Relaxed structures: BaCa2Br6

Films of BaCa2Br6 with (11-20) faces were cut to different thicknesses. Each has the bulk's composition, and bare surfaces. Indices refer to the conventional cell of the ordered crystal (P-31m). The in-plane lattice was held at the bulk's, and all atoms relaxed.

The (11-20) surface of BaCa2Br6 (P-31m), 3.7 Å film, relaxed in HSE06:
9
Lattice="6.9708 0 0 0 12.9427 0 0 0 15.6488" pbc="T T F"
Br 4.468 0 6.202
Br 1.764 4.051 6.777
Br 1.764 8.891 6.777
Ca 3.485 2.094 7.824
Ba 0 6.471 7.824
Ca 3.485 10.849 7.824
Br 5.207 4.051 8.872
Br 5.207 8.891 8.872
Br 2.503 0 9.447

The (11-20) surface of BaCa2Br6 (P-31m), 3.7 Å film, relaxed in PBEsol:
9
Lattice="6.8313 0 0 0 12.7494 0 0 0 15.6488" pbc="T T F"
Br 4.41 0 6.22
Br 1.728 3.994 6.765
Br 1.728 8.756 6.765
Ca 3.416 2.059 7.824
Ba 0 6.375 7.824
Ca 3.416 10.691 7.824
Br 5.104 3.994 8.884
Br 5.104 8.756 8.884
Br 2.421 0 9.429

The (11-20) surface of BaCa2Br6 (P-31m), 3.7 Å film, relaxed in r2SCAN:
9
Lattice="6.9355 0 0 0 12.8912 0 0 0 15.6488" pbc="T T F"
Br 4.494 0 6.219
Br 1.758 4.024 6.754
Br 1.758 8.867 6.754
Ca 3.468 2.079 7.824
Ba 0 6.446 7.824
Ca 3.468 10.812 7.824
Br 5.178 4.024 8.895
Br 5.178 8.867 8.895
Br 2.442 0 9.43

The (11-20) surface of BaCa2Br6 (P-31m), 7.4 Å film, relaxed in HSE06:
18
Lattice="6.9708 0 0 0 12.9427 0 0 0 19.3293" pbc="T T F"
Br 1.567 4.315 6.648
Br 1.567 8.628 6.648
Br 1.046 0 7.555
Ca 2.789 2.235 7.982
Ca 2.789 10.707 7.982
Br 4.551 0 8.446
Ba 0.228 6.471 8.533
Br 5.097 3.894 8.697
Br 5.097 9.049 8.697
Br 1.874 2.578 10.633
Br 1.874 10.365 10.633
Ba 6.743 0 10.797
Br 2.42 6.471 10.883
Ca 4.182 4.236 11.348
Ca 4.182 8.707 11.348
Br 5.925 6.471 11.774
Br 5.403 2.156 12.681
Br 5.403 10.787 12.681

The (11-20) surface of BaCa2Br6 (P-31m), 7.4 Å film, relaxed in PBEsol:
18
Lattice="6.8313 0 0 0 12.7494 0 0 0 19.3293" pbc="T T F"
Br 1.555 4.287 6.658
Br 1.555 8.462 6.658
Br 0.958 0 7.609
Ca 2.695 2.217 8.019
Ca 2.695 10.532 8.019
Ba 0.192 6.375 8.541
Br 4.396 0 8.571
Br 5.055 3.754 8.704
Br 5.055 8.995 8.704
Br 1.776 2.62 10.625
Br 1.776 10.129 10.625
Ba 6.639 0 10.788
Br 2.435 6.375 10.759
Ca 4.136 4.157 11.31
Ca 4.136 8.592 11.31
Br 5.873 6.375 11.72
Br 5.276 2.088 12.671
Br 5.276 10.662 12.671

The (11-20) surface of BaCa2Br6 (P-31m), 7.4 Å film, relaxed in r2SCAN:
18
Lattice="6.9355 0 0 0 12.8912 0 0 0 19.3293" pbc="T T F"
Br 1.595 4.314 6.625
Br 1.595 8.577 6.625
Br 0.991 0 7.571
Ca 2.75 2.232 7.998
Ca 2.75 10.659 7.998
Ba 0.188 6.446 8.502
Br 4.458 0 8.595
Br 5.12 3.801 8.702
Br 5.12 9.09 8.702
Br 1.816 2.644 10.627
Br 1.816 10.247 10.627
Br 2.478 6.446 10.734
Ba 6.747 0 10.827
Ca 4.185 4.214 11.331
Ca 4.185 8.678 11.331
Br 5.945 6.446 11.758
Br 5.341 2.132 12.704
Br 5.341 10.76 12.704

The (11-20) surface of BaCa2Br6 (P-31m), 11.0 Å film, relaxed in HSE06:
27
Lattice="6.9708 0 0 0 12.9427 0 0 0 23.0097" pbc="T T F"
Br 2.102 0 6.413
Br 1.761 4.179 6.492
Br 1.761 8.763 6.492
Ca 3.213 2.157 7.808
Ca 3.213 10.786 7.808
Ba 0.18 6.471 7.915
Br 4.969 0 8.875
Br 4.978 4.171 8.979
Br 4.978 8.772 8.979
Br 1.741 2.375 10.243
Br 1.741 10.567 10.243
Br 1.781 6.471 10.65
Ba 0 0 11.505
Ca 3.485 4.301 11.505
Ca 3.485 8.642 11.505
Br 5.19 6.471 12.36
Br 5.23 2.375 12.767
Br 5.23 10.567 12.767
Br 1.993 4.171 14.031
Br 1.993 8.772 14.031
Br 2.002 0 14.135
Ba 6.791 6.471 15.094
Ca 3.757 2.157 15.202
Ca 3.757 10.786 15.202
Br 5.21 4.179 16.518
Br 5.21 8.763 16.518
Br 4.869 0 16.597

The (11-20) surface of BaCa2Br6 (P-31m), 11.0 Å film, relaxed in PBEsol:
27
Lattice="6.8313 0 0 0 12.7494 0 0 0 23.0097" pbc="T T F"
Br 1.986 0 6.51
Br 1.729 4.125 6.55
Br 1.729 8.625 6.55
Ca 3.142 2.124 7.862
Ca 3.142 10.625 7.862
Ba 0.179 6.375 7.992
Br 4.853 0 8.937
Br 4.903 4.09 9.028
Br 4.903 8.659 9.028
Br 1.654 2.378 10.243
Br 1.654 10.372 10.243
Br 1.712 6.375 10.708
Ba 0 0 11.505
Ca 3.416 4.231 11.505
Ca 3.416 8.518 11.505
Br 5.119 6.375 12.302
Br 5.178 2.378 12.767
Br 5.178 10.372 12.767
Br 1.928 4.09 13.981
Br 1.928 8.659 13.981
Br 1.978 0 14.072
Ba 6.653 6.375 15.018
Ca 3.69 2.124 15.148
Ca 3.69 10.625 15.148
Br 4.846 0 16.5
Br 5.102 4.125 16.46
Br 5.102 8.625 16.46

The (11-20) surface of BaCa2Br6 (P-31m), 11.0 Å film, relaxed in r2SCAN:
27
Lattice="6.9355 0 0 0 12.8912 0 0 0 23.0097" pbc="T T F"
Br 1.985 0 6.513
Br 1.796 4.171 6.49
Br 1.796 8.72 6.49
Ca 3.204 2.147 7.828
Ca 3.204 10.744 7.828
Ba 0.166 6.446 7.906
Br 4.956 0 8.875
Br 4.985 4.137 9.011
Br 4.985 8.755 9.011
Br 1.716 2.387 10.239
Br 1.716 10.504 10.239
Br 1.76 6.446 10.644
Ba 0 0 11.505
Ca 3.468 4.291 11.505
Ca 3.468 8.601 11.505
Br 5.176 6.446 12.365
Br 5.22 2.387 12.77
Br 5.22 10.504 12.77
Br 1.95 4.137 13.999
Br 1.95 8.755 13.999
Br 1.98 0 14.134
Ba 6.77 6.446 15.103
Ca 3.732 2.147 15.182
Ca 3.732 10.744 15.182
Br 4.95 0 16.497
Br 5.14 4.171 16.519
Br 5.14 8.72 16.519

The (11-20) surface of BaCa2Br6 (P-31m), 14.7 Å film, relaxed in HSE06:
36
Lattice="6.9708 0 0 0 12.9427 0 0 0 26.6902" pbc="T T F"
Br 2.02 0 6.461
Br 1.83 4.203 6.457
Br 1.83 8.739 6.457
Ca 3.21 2.154 7.796
Ca 3.21 10.788 7.796
Ba 0.212 6.471 7.871
Br 5.024 0 8.732
Br 5.061 4.126 8.959
Br 5.061 8.817 8.959
Br 1.805 2.337 10.264
Br 1.805 10.606 10.264
Br 1.908 6.471 10.533
Ba 6.86 0 11.425
Ca 3.588 4.314 11.47
Ca 3.588 8.629 11.47
Br 5.223 6.471 12.524
Br 5.085 2.283 12.842
Br 5.085 10.659 12.842
Br 1.886 4.188 13.848
Br 1.886 8.755 13.848
Br 1.748 0 14.166
Ca 3.382 2.157 15.22
Ca 3.382 10.785 15.22
Ba 0.111 6.471 15.265
Br 5.063 0 16.158
Br 5.166 4.135 16.426
Br 5.166 8.808 16.426
Br 1.91 2.346 17.731
Br 1.91 10.597 17.731
Br 1.946 6.471 17.958
Ba 6.759 0 18.819
Ca 3.761 4.317 18.894
Ca 3.761 8.626 18.894
Br 5.141 2.268 20.234
Br 4.951 6.471 20.23
Br 5.141 10.675 20.234

The (11-20) surface of BaCa2Br6 (P-31m), 14.7 Å film, relaxed in PBEsol:
36
Lattice="6.8313 0 0 0 12.7494 0 0 0 26.6902" pbc="T T F"
Br 1.933 0 6.574
Br 1.825 4.153 6.555
Br 1.825 8.596 6.555
Ca 3.165 2.116 7.876
Ca 3.165 10.633 7.876
Ba 0.208 6.375 7.967
Br 4.969 0 8.765
Br 5.018 4.029 9.045
Br 5.018 8.72 9.045
Br 1.772 2.303 10.312
Br 1.772 10.446 10.312
Br 1.858 6.375 10.601
Ba 6.717 0 11.448
Ca 3.537 4.247 11.501
Ca 3.537 8.502 11.501
Br 5.164 6.375 12.522
Br 5.029 2.271 12.883
Br 5.029 10.479 12.883
Br 1.802 4.104 13.807
Br 1.802 8.645 13.807
Br 1.667 0 14.168
Ca 3.294 2.127 15.189
Ba 0.114 6.375 15.242
Ca 3.294 10.622 15.189
Br 4.973 0 16.089
Br 5.059 4.072 16.378
Br 5.059 8.678 16.378
Br 1.813 2.345 17.645
Br 1.813 10.404 17.645
Br 1.863 6.375 17.925
Ba 6.623 0 18.723
Ca 3.667 4.259 18.815
Ca 3.667 8.491 18.815
Br 5.007 2.221 20.136
Br 4.899 6.375 20.116
Br 5.007 10.528 20.136

The (11-20) surface of BaCa2Br6 (P-31m), 14.7 Å film, relaxed in r2SCAN:
36
Lattice="6.9355 0 0 0 12.8912 0 0 0 26.6902" pbc="T T F"
Br 1.861 4.194 6.472
Br 1.861 8.697 6.472
Br 1.919 0 6.559
Ca 3.206 2.143 7.819
Ca 3.206 10.748 7.819
Ba 0.194 6.446 7.88
Br 5.024 0 8.713
Br 5.076 4.083 9.002
Br 5.076 8.809 9.002
Br 1.797 2.34 10.274
Br 1.797 10.552 10.274
Br 1.898 6.446 10.537
Ba 6.827 0 11.419
Ca 3.576 4.3 11.483
Ca 3.576 8.591 11.483
Br 5.217 6.446 12.525
Br 5.082 2.285 12.857
Br 5.082 10.606 12.857
Br 1.854 4.16 13.833
Br 1.854 8.731 13.833
Br 1.718 0 14.166
Ca 3.36 2.146 15.207
Ca 3.36 10.745 15.207
Ba 0.109 6.446 15.271
Br 5.038 0 16.153
Br 5.138 4.106 16.416
Br 5.138 8.785 16.416
Br 1.859 2.363 17.688
Br 1.859 10.528 17.688
Br 1.912 6.446 17.977
Ba 6.742 0 18.811
Ca 3.73 4.303 18.871
Ca 3.73 8.589 18.871
Br 5.016 6.446 20.131
Br 5.074 2.252 20.218
Br 5.074 10.64 20.218
